Relaxed structures from a DFT study of an ordered monolayer of the thiol C12H10S (R-SH → RS* + H*, R = biphenyl-4-yl, H* on a surface anion) on bare monoclinic HfO2(001)

They can include metastable forms, forms that only their symmetry keeps from distorting, and reference structures, such as a clean host or a free molecule. Many lattices were held, and may come from another functional. Learned potentials proposed many of the starting structures, and made any amorphous part.

A slab (24 C, 20 H, 16 Hf, 32 O and 2 S atoms), relaxed in rev-vdW-DF2 with the first 12 atoms held:
94
Lattice="-5.0895 5.1842 0 -5.0895 -5.1842 0 0 0 42" pbc="T T F"
O -6.136 -1.498 1
O -6.136 3.686 1
O -8.889 1.035 1.263
O -3.799 1.035 1.263
Hf -7.373 -0.235 1.895
Hf -2.283 -0.235 1.895
Hf -4.983 -2.785 2.099
Hf -4.983 2.399 2.099
O -8.629 -1.515 2.667
O -3.539 -1.515 2.667
O -6.546 1.299 2.998
O -1.456 1.299 2.998
O -6.24 -1.215 3.571
O -6.24 3.969 3.572
O -4.235 -3.563 4.019
O -4.234 1.621 4.019
Hf -7.696 -2.375 4.463
Hf -2.607 -2.374 4.463
Hf -5.433 0.218 4.832
Hf -0.344 0.218 4.833
O -8.907 -0.969 5.248
O -3.818 -0.968 5.248
O -7.01 1.296 5.753
O -1.92 1.295 5.754
O -6.561 -1.359 6.156
O -1.473 -1.358 6.157
O -4.683 -4.262 6.723
O -4.683 0.924 6.723
Hf -8.096 -0.226 7.08
Hf -3.009 -0.226 7.082
Hf -5.875 -2.826 7.501
Hf -5.878 2.359 7.498
O -4.197 -1.678 7.843
O -4.199 3.509 7.844
O -7.403 1.241 8.406
O -2.316 1.241 8.408
O -6.962 -1.281 8.788
O -1.871 -1.284 8.793
O -5.095 -3.489 9.417
O -5.095 1.705 9.415
Hf -3.479 2.878 9.745
Hf -3.494 -2.292 9.76
Hf -6.231 0.157 10.048
Hf -1.123 0.134 10.054
O -4.59 -0.84 10.446
O -4.564 4.332 10.465
O -7.667 1.436 10.954
O -2.562 1.425 10.952
H -5.189 -3.304 11.914
H -7.695 1.434 11.933
H -2.582 1.454 11.93
H -4.996 2.128 11.924
S -7.241 -1.024 12.135
S -2.206 -1.033 12.122
C -5.335 -2.994 12.953
C -5.329 2.245 12.957
C -6.171 -1.903 13.24
C -6.388 3.121 13.242
H -9.136 0.638 13.699
H -3.9 0.818 13.708
C -4.674 -3.689 13.97
C -4.695 1.525 13.973
C -6.27 -1.496 14.582
C -6.824 3.208 14.576
H -2.579 -1.328 14.819
H -6.9 -0.641 14.833
C -4.808 -3.303 15.317
C -5.091 1.663 15.316
H -9.197 -0.769 15.396
H -2.451 0.951 15.46
C -5.607 -2.178 15.59
C -6.183 2.507 15.586
C -9.002 -0.242 16.334
C -4.198 -4.053 16.436
C -3.012 0.714 16.368
C -4.387 1 16.434
H -5.759 -1.85 16.62
H -6.519 2.654 16.614
H -3.247 3.153 17.338
C -8.537 -0.962 17.437
H -1.262 -0.001 17.408
C -2.334 0.197 17.475
C -5.064 0.721 17.636
C -3.964 -3.423 17.674
H -6.139 0.894 17.705
H -4.13 -2.349 17.777
C -8.35 -0.33 18.668
C -3.014 -0.043 18.671
C -4.387 0.211 18.742
C -8.6 1.041 18.777
H -8.001 -0.904 19.53
H -2.475 -0.434 19.537
H -4.939 0.006 19.663
H -8.435 1.557 19.726

A slab (24 C, 20 H, 16 Hf, 32 O and 2 S atoms), relaxed in rev-vdW-DF2 with the first 12 atoms held:
94
Lattice="-5.0895 5.1842 0 -5.0895 -5.1842 0 0 0 42" pbc="T T F"
O -6.136 -1.498 1
O -6.136 3.686 1
O -8.889 1.035 1.263
O -3.799 1.035 1.263
Hf -7.373 -0.235 1.895
Hf -2.283 -0.235 1.895
Hf -4.983 -2.785 2.099
Hf -4.983 2.399 2.099
O -8.629 -1.515 2.667
O -3.539 -1.515 2.667
O -6.546 1.299 2.998
O -1.456 1.299 2.998
O -6.24 -1.215 3.571
O -6.24 3.969 3.571
O -4.235 -3.562 4.019
O -4.235 1.622 4.02
Hf -7.695 -2.375 4.462
Hf -2.607 -2.375 4.462
Hf -5.433 0.218 4.831
Hf -0.343 0.217 4.832
O -8.906 -0.969 5.247
O -3.817 -0.968 5.247
O -7.009 1.296 5.753
O -1.921 1.295 5.754
O -6.56 -1.36 6.154
O -1.472 -1.359 6.156
O -4.683 -4.263 6.723
O -4.684 0.921 6.725
Hf -8.096 -0.228 7.079
Hf -3.009 -0.228 7.081
Hf -5.876 -2.827 7.499
Hf -5.878 2.358 7.497
O -4.196 -1.682 7.841
O -4.199 3.508 7.843
O -7.403 1.24 8.405
O -2.315 1.239 8.408
O -6.962 -1.281 8.783
O -1.872 -1.285 8.79
O -5.097 -3.49 9.416
O -5.096 1.706 9.415
Hf -3.479 2.879 9.744
Hf -3.495 -2.294 9.758
Hf -6.233 0.157 10.043
Hf -1.127 0.134 10.051
O -4.594 -0.843 10.44
O -4.57 4.331 10.461
O -7.671 1.431 10.952
O -2.57 1.418 10.951
H -5.182 -3.302 11.895
H -7.695 1.432 11.931
H -2.59 1.44 11.929
H -4.996 2.14 11.924
S -7.251 -1.034 12.123
S -2.217 -1.038 12.119
C -5.351 -3.015 12.937
C -5.349 2.232 12.952
C -6.198 -1.934 13.229
C -6.417 3.098 13.236
H -9.158 0.61 13.679
H -3.929 0.796 13.7
C -4.706 -3.726 13.953
C -4.732 1.493 13.965
C -6.326 -1.553 14.575
C -6.882 3.152 14.562
H -2.644 -1.392 14.803
H -6.965 -0.705 14.83
C -4.867 -3.365 15.304
C -5.155 1.6 15.302
H -9.273 -0.836 15.369
H -2.517 0.887 15.471
C -5.679 -2.251 15.583
C -6.257 2.432 15.569
C -9.083 -0.316 16.312
C -4.271 -4.127 16.422
C -3.088 0.64 16.37
C -4.465 0.922 16.42
H -5.85 -1.943 16.616
H -6.614 2.555 16.594
H -3.345 3.07 17.312
C -8.629 -1.046 17.415
H -1.348 -0.078 17.424
C -2.422 0.115 17.48
C -5.157 0.626 17.61
C -4.042 -3.505 17.665
H -6.233 0.795 17.668
H -4.204 -2.431 17.772
C -8.448 -0.422 18.651
C -3.116 -0.139 18.664
C -4.491 0.109 18.72
C -8.691 0.95 18.767
H -8.109 -1.003 19.512
H -2.587 -0.536 19.534
H -5.054 -0.108 19.632
H -8.529 1.46 19.721

A slab (24 C, 20 H, 16 Hf, 32 O and 2 S atoms), relaxed in rev-vdW-DF2 with the first 12 atoms held:
94
Lattice="5.0895 0 0 0 10.3684 0 0 0 42" pbc="T T F"
O 4.043 3.686 1
O 4.043 8.87 1
O 1.29 1.035 1.263
O 1.29 6.219 1.263
Hf 2.806 4.949 1.895
Hf 2.806 10.133 1.895
Hf 0.106 2.399 2.099
Hf 0.106 7.583 2.099
O 1.55 3.67 2.667
O 1.55 8.854 2.667
O 3.633 1.3 2.998
O 3.633 6.484 2.998
O 3.943 3.972 3.568
O 3.935 9.153 3.575
O 0.853 1.627 4.024
O 0.847 6.818 4.025
Hf 2.481 2.82 4.46
Hf 2.483 7.99 4.464
Hf 4.747 0.218 4.83
Hf 4.746 5.404 4.835
O 1.295 4.254 5.223
O 1.271 9.392 5.25
O 3.171 1.302 5.758
O 3.166 6.481 5.761
O 3.626 3.833 6.143
O 3.615 9.005 6.171
O 0.401 0.9 6.712
O 0.396 6.098 6.748
Hf 2.097 4.979 7.078
Hf 2.069 10.117 7.087
Hf 4.292 2.349 7.462
Hf 4.302 7.548 7.526
O 0.924 3.458 7.736
O 0.905 8.667 7.861
O 2.761 1.227 8.41
O 2.782 6.431 8.423
O 3.251 3.903 8.79
O 3.218 9.095 8.825
O 0.016 1.66 9.341
O 5.076 6.904 9.466
Hf 1.602 2.824 9.622
Hf 1.612 8.076 9.797
Hf 3.928 0.197 10.077
Hf 3.998 5.337 10.083
O 0.613 4.302 10.362
O 0.489 9.554 10.425
O 2.778 1.759 11.007
O 2.478 6.52 10.958
H 3.104 2.346 11.75
H 2.413 6.531 11.939
S 3.073 9.16 12.041
S 3.865 4.283 12.426
H 0.557 8.383 13.225
C 2.078 9.917 13.288
H 1.369 3.355 13.64
C 2.763 5.007 13.605
H 3.453 1.18 13.686
H 3.945 6.808 13.846
C 0.929 9.263 13.752
C 2.535 0.672 13.995
C 1.653 4.304 14.095
C 3.074 6.246 14.195
C 0.267 9.71 14.892
C 1.869 1.108 15.137
C 0.922 4.791 15.173
H 4.469 9.16 15.209
C 2.319 6.737 15.26
H 0.081 4.189 15.525
C 0.718 0.457 15.625
H 2.285 1.967 15.666
H 2.603 7.7 15.686
C 1.243 6.009 15.804
C 0.03 0.913 16.858
H 3.672 9.664 16.906
H 4.089 4.91 16.967
C 0.516 6.471 17.013
H 1.291 2.655 17.191
C 4.026 0.205 17.394
H 1.814 8.167 17.418
C 4.481 5.775 17.504
C 0.447 2.067 17.553
C 0.948 7.593 17.749
C 3.379 0.625 18.554
C 4.895 2.487 18.718
C 3.839 6.165 18.678
H 2.529 0.053 18.934
C 0.304 7.986 18.921
H 2.968 5.604 19.024
C 3.809 1.771 19.226
H 0.156 3.388 19.227
C 4.293 7.272 19.398
H 0.662 8.864 19.464
H 3.301 2.103 20.134
H 3.786 7.582 20.315

A slab (24 C, 20 H, 24 Hf, 48 O and 2 S atoms), relaxed in rev-vdW-DF2 with the first 18 atoms held:
118
Lattice="-10.179 5.1842 0 -5.0895 -5.1842 0 0 0 42" pbc="T T F"
O -11.226 -1.498 1
O -6.136 -1.498 1
O -11.226 3.686 1
O -13.978 1.035 1.263
O -8.889 1.035 1.263
O -3.799 1.035 1.263
Hf -12.462 -0.235 1.895
Hf -7.373 -0.235 1.895
Hf -2.283 -0.235 1.895
Hf -4.983 -2.785 2.099
Hf -10.072 2.399 2.099
Hf -4.983 2.399 2.099
O -8.629 -1.515 2.667
O -3.539 -1.515 2.667
O -8.629 3.67 2.667
O -6.546 -3.885 2.998
O -11.635 1.299 2.998
O -6.546 1.299 2.998
O -11.336 -1.222 3.59
O -6.243 -1.219 3.578
O -11.329 3.977 3.558
O -4.223 -3.58 3.996
O -9.318 1.614 4.014
O -4.225 1.594 4.01
Hf -2.599 -2.386 4.445
Hf -7.696 -2.393 4.46
Hf -7.7 2.802 4.478
Hf -5.435 -4.954 4.829
Hf -10.507 0.214 4.825
Hf -5.437 0.213 4.842
O -8.923 -1.011 5.266
O -3.846 -1.025 5.291
O -8.928 4.197 5.285
O -7.023 -3.91 5.749
O -12.085 1.272 5.698
O -7.013 1.276 5.746
O -1.459 -1.368 6.103
O -11.681 -1.38 6.208
O -6.572 -1.373 6.161
O -4.656 -4.174 6.696
O -9.759 0.925 6.715
O -4.686 0.933 6.727
Hf -8.133 -0.302 7.105
Hf -13.166 -0.166 7.059
Hf -2.993 -0.236 7.059
Hf -5.924 2.312 7.527
Hf -10.865 2.431 7.476
Hf -5.865 -2.762 7.552
O -9.374 -1.713 7.865
O -9.279 3.66 7.943
O -4.255 -1.549 7.99
O -12.482 1.372 8.271
O -7.44 -3.915 8.394
O -7.525 1.265 8.351
O -1.803 -1.243 8.652
O -6.985 -1.299 8.795
O -12.003 -1.186 8.979
O -5.064 -3.499 9.431
O -10.187 1.776 9.431
O -5.221 1.589 9.518
Hf -3.284 -2.559 9.56
Hf -8.546 -2.529 9.715
Hf -8.721 3.125 9.916
Hf -1.322 0.219 10.11
Hf -6.823 0.407 10.143
Hf -10.924 0.031 10.194
O -9.016 -0.666 10.384
O -12.575 1.245 10.85
O -9.915 4.393 10.793
O -7.528 -3.593 11.012
O -2.811 -1.116 10.965
O -7.801 1.792 11.049
H -3.553 -0.817 11.55
H -12.76 1.249 11.816
S -5.733 -1.067 11.899
S -11.524 -1.185 12.336
H -9.368 0.845 12.561
H -3.906 1.009 12.99
H -0.3 0.016 13.133
C -10.265 1.191 13.084
C -11.383 0.347 13.223
C -5.858 0.084 13.263
H -9.397 3.116 13.475
C -4.834 0.991 13.571
C -10.277 2.481 13.621
H -7.81 -0.651 13.832
H -5.55 -2.83 13.957
C -7.026 0.084 14.041
C -12.48 0.806 13.978
H -13.348 0.158 14.116
C -0.75 0.224 14.11
C -11.385 2.957 14.342
C -12.471 2.082 14.534
C -5.926 -3.648 14.577
C -5.029 1.942 14.569
H -9.334 -2.499 14.729
C -1.263 -0.845 14.865
C -7.207 1.038 15.036
H -3.17 -2.764 15.091
C -6.234 2.024 15.289
H -8.14 1.027 15.606
C -6.514 -3.379 15.814
H -8.666 3.034 15.993
C -1.859 -0.56 16.107
H -6.578 -2.35 16.176
C -6.508 3.167 16.19
C -7.832 3.578 16.443
H -9.518 -1.558 16.602
C -1.936 0.751 16.577
H -2.25 -1.379 16.717
C -10.557 -1.256 16.755
C -13.193 -0.48 17.218
H -14.232 -0.175 17.375
C -10.828 -0.124 17.524
H -2.401 0.953 17.546
C -12.147 0.271 17.758
H -10.002 0.452 17.949
H -12.358 1.158 18.359

A slab (24 C, 20 H, 24 Hf, 48 O and 2 S atoms), relaxed in rev-vdW-DF2 with the first 18 atoms held:
118
Lattice="-10.179 5.1842 0 -5.0895 -5.1842 0 0 0 42" pbc="T T F"
O -11.226 -1.498 1
O -6.136 -1.498 1
O -11.226 3.686 1
O -13.978 1.035 1.263
O -8.889 1.035 1.263
O -3.799 1.035 1.263
Hf -12.462 -0.235 1.895
Hf -7.373 -0.235 1.895
Hf -2.283 -0.235 1.895
Hf -4.983 -2.785 2.099
Hf -10.072 2.399 2.099
Hf -4.983 2.399 2.099
O -8.629 -1.515 2.667
O -3.539 -1.515 2.667
O -8.629 3.67 2.667
O -6.546 -3.885 2.998
O -11.635 1.299 2.998
O -6.546 1.299 2.998
O -11.34 -1.212 3.598
O -6.246 -1.211 3.572
O -11.324 3.957 3.567
O -4.216 -3.583 4.004
O -9.318 1.607 4.01
O -4.238 1.628 4.01
Hf -7.712 -2.362 4.455
Hf -2.601 -2.381 4.46
Hf -7.702 2.8 4.48
Hf -5.416 -4.978 4.82
Hf -10.52 0.225 4.848
Hf -5.447 0.238 4.824
O -3.814 -0.951 5.214
O -8.933 -0.988 5.283
O -8.925 4.165 5.304
O -6.996 -3.885 5.724
O -7.009 1.304 5.747
O -12.094 1.294 5.764
O -6.581 -1.339 6.145
O -1.466 -1.362 6.153
O -11.657 -1.346 6.226
O -4.665 -4.248 6.675
O -9.731 0.983 6.717
O -4.674 0.952 6.711
Hf -3.023 -0.238 7.042
Hf -13.187 -0.219 7.115
Hf -8.103 -0.229 7.12
Hf -5.911 -2.832 7.416
Hf -10.937 2.379 7.524
Hf -5.843 2.373 7.557
O -4.22 -1.713 7.737
O -9.291 -1.631 7.937
O -9.349 3.628 7.999
O -7.423 -3.928 8.339
O -7.323 1.191 8.412
O -12.459 1.252 8.417
O -6.919 -1.339 8.825
O -1.926 -1.273 8.763
O -12.095 -1.263 8.917
O -5.056 -3.598 9.293
O -10.111 1.655 9.414
O -5.039 1.686 9.444
Hf -3.509 -2.375 9.597
Hf -8.486 -2.396 9.865
Hf -8.685 2.995 9.913
Hf -6.178 0.146 10.039
Hf -1.24 0.254 9.983
Hf -11.226 0.133 10.135
O -4.467 -0.878 10.353
O -9.638 -0.908 10.573
O -10.003 4.221 10.707
O -7.605 -3.849 10.974
O -7.613 1.483 10.954
O -12.506 1.769 10.996
H -7.537 1.499 11.934
H -12.706 1.756 11.958
S -6.952 -1.053 12.176
S -12.498 -0.854 12.178
H -9.618 -1.244 12.844
H -4.219 -0.306 12.843
C -5.607 -1.969 12.889
H -6.732 -3.796 13.131
C -4.376 -1.342 13.15
C -6.525 3.2 13.221
C -5.785 -3.292 13.328
C -10.226 -1.952 13.405
C -3.368 -2.013 13.838
H -8.37 2.282 13.891
C -4.762 -3.963 13.997
C -7.278 2.287 13.981
H -2.46 -1.459 14.093
H -4.925 -5.004 14.288
C -3.534 -3.338 14.287
C -9.612 -2.832 14.29
H -8.523 -2.794 14.371
H -11.032 2.409 14.358
C -6.652 1.414 14.869
C -5.258 1.417 15.043
C -11.321 1.591 15.026
C -12.662 1.168 15.078
H -7.268 0.718 15.443
C -10.342 0.979 15.806
H -9.314 1.342 15.762
H -6.181 -1.011 15.889
C -12.975 0.096 15.934
H -14.009 -0.245 16.021
C -4.587 0.458 15.95
H -7.885 -3.532 16.22
C -5.199 -0.761 16.298
C -3.294 0.706 16.447
C -10.669 -0.092 16.641
C -11.991 -0.533 16.696
C -4.543 -1.695 17.097
H -9.898 -0.58 17.243
C -2.632 -0.236 17.234
H -5.034 -2.642 17.334
H -12.262 -1.372 17.342
C -3.25 -1.444 17.562
H -1.625 -0.02 17.601
H -2.727 -2.188 18.166

A slab (24 C, 20 H, 24 Hf, 48 O and 2 S atoms), relaxed in rev-vdW-DF2 with the first 18 atoms held:
118
Lattice="-10.179 5.1842 0 -5.0895 -5.1842 0 0 0 42" pbc="T T F"
O -11.226 -1.498 1
O -6.136 -1.498 1
O -11.226 3.686 1
O -13.978 1.035 1.263
O -8.889 1.035 1.263
O -3.799 1.035 1.263
Hf -12.462 -0.235 1.895
Hf -7.373 -0.235 1.895
Hf -2.283 -0.235 1.895
Hf -4.983 -2.785 2.099
Hf -10.072 2.399 2.099
Hf -4.983 2.399 2.099
O -8.629 -1.515 2.667
O -3.539 -1.515 2.667
O -8.629 3.67 2.667
O -6.546 -3.885 2.998
O -11.635 1.299 2.998
O -6.546 1.299 2.998
O -11.341 -1.213 3.594
O -6.244 -1.214 3.567
O -11.325 3.963 3.576
O -4.219 -3.581 4.013
O -9.322 1.611 4.013
O -4.231 1.62 4.002
Hf -7.709 -2.368 4.448
Hf -2.601 -2.381 4.467
Hf -7.703 2.802 4.479
Hf -5.419 -4.975 4.833
Hf -10.527 0.225 4.843
Hf -5.445 0.236 4.817
O -3.818 -0.962 5.23
O -8.937 -0.995 5.275
O -8.926 4.171 5.312
O -6.997 -3.881 5.726
O -7.006 1.298 5.731
O -12.095 1.292 5.762
O -6.578 -1.338 6.135
O -11.659 -1.351 6.216
O -1.469 -1.358 6.166
O -4.675 -4.238 6.71
O -9.741 0.966 6.715
O -4.668 0.954 6.696
Hf -3.017 -0.223 7.046
Hf -8.115 -0.253 7.107
Hf -13.191 -0.227 7.123
Hf -5.909 -2.797 7.427
Hf -10.913 2.378 7.534
Hf -5.841 2.367 7.537
O -4.223 -1.677 7.786
O -9.283 -1.675 7.926
O -9.353 3.636 8.004
O -7.398 -3.915 8.338
O -7.361 1.214 8.357
O -12.507 1.292 8.416
O -6.95 -1.307 8.815
O -1.914 -1.263 8.78
O -12.076 -1.252 8.893
O -5.084 -3.511 9.366
O -5.064 1.646 9.446
O -10.134 1.652 9.399
Hf -3.459 -2.422 9.586
Hf -8.465 -2.463 9.85
Hf -8.617 2.921 9.948
Hf -1.141 0.194 9.987
Hf -11.186 0.097 10.144
Hf -6.398 0.277 10.068
O -4.413 -0.804 10.426
O -9.602 -0.954 10.526
H -3.779 -0.067 10.744
O -9.971 4.178 10.752
O -2.649 1.044 10.921
O -7.675 1.478 10.92
O -12.502 1.753 11.008
S -7.088 -1.327 12.028
H -12.719 1.675 11.964
S -12.415 -0.914 12.156
H -6.489 -4.118 12.843
C -5.671 -2.118 12.76
H -4.619 -0.238 12.994
C -5.631 -3.486 13.086
C -11.397 -1.954 13.172
C -4.591 -1.315 13.172
H -9.704 -0.607 13.207
H -7.821 1.698 13.376
C -10.13 -1.535 13.592
C -6.843 2.049 13.709
C -4.531 -4.031 13.756
C -3.506 -1.858 13.846
H -14.697 0.079 13.957
C -3.44 -3.233 14.15
H -11.038 2.827 14.076
H -2.716 -1.188 14.195
C -9.407 -2.292 14.51
C -6.11 1.298 14.622
H -8.426 -1.924 14.819
C -11.192 2.007 14.786
C -12.464 1.415 14.904
H -6.536 0.354 14.972
C -4.823 1.693 15.041
H -7.194 -3.503 15.327
H -9.139 2.037 15.447
C -10.118 1.56 15.554
C -12.61 0.334 15.791
H -13.588 -0.142 15.906
C -4.01 0.838 15.937
C -2.605 0.941 15.953
C -10.286 0.498 16.445
C -11.534 -0.12 16.551
C -4.598 -0.155 16.743
C -1.825 0.073 16.717
H -0.736 0.17 16.695
H -5.686 -0.25 16.783
H -9.445 0.142 17.045
H -11.671 -0.963 17.234
C -3.818 -1.029 17.499
C -2.425 -0.928 17.484
H -4.304 -1.799 18.103
H -1.814 -1.625 18.061
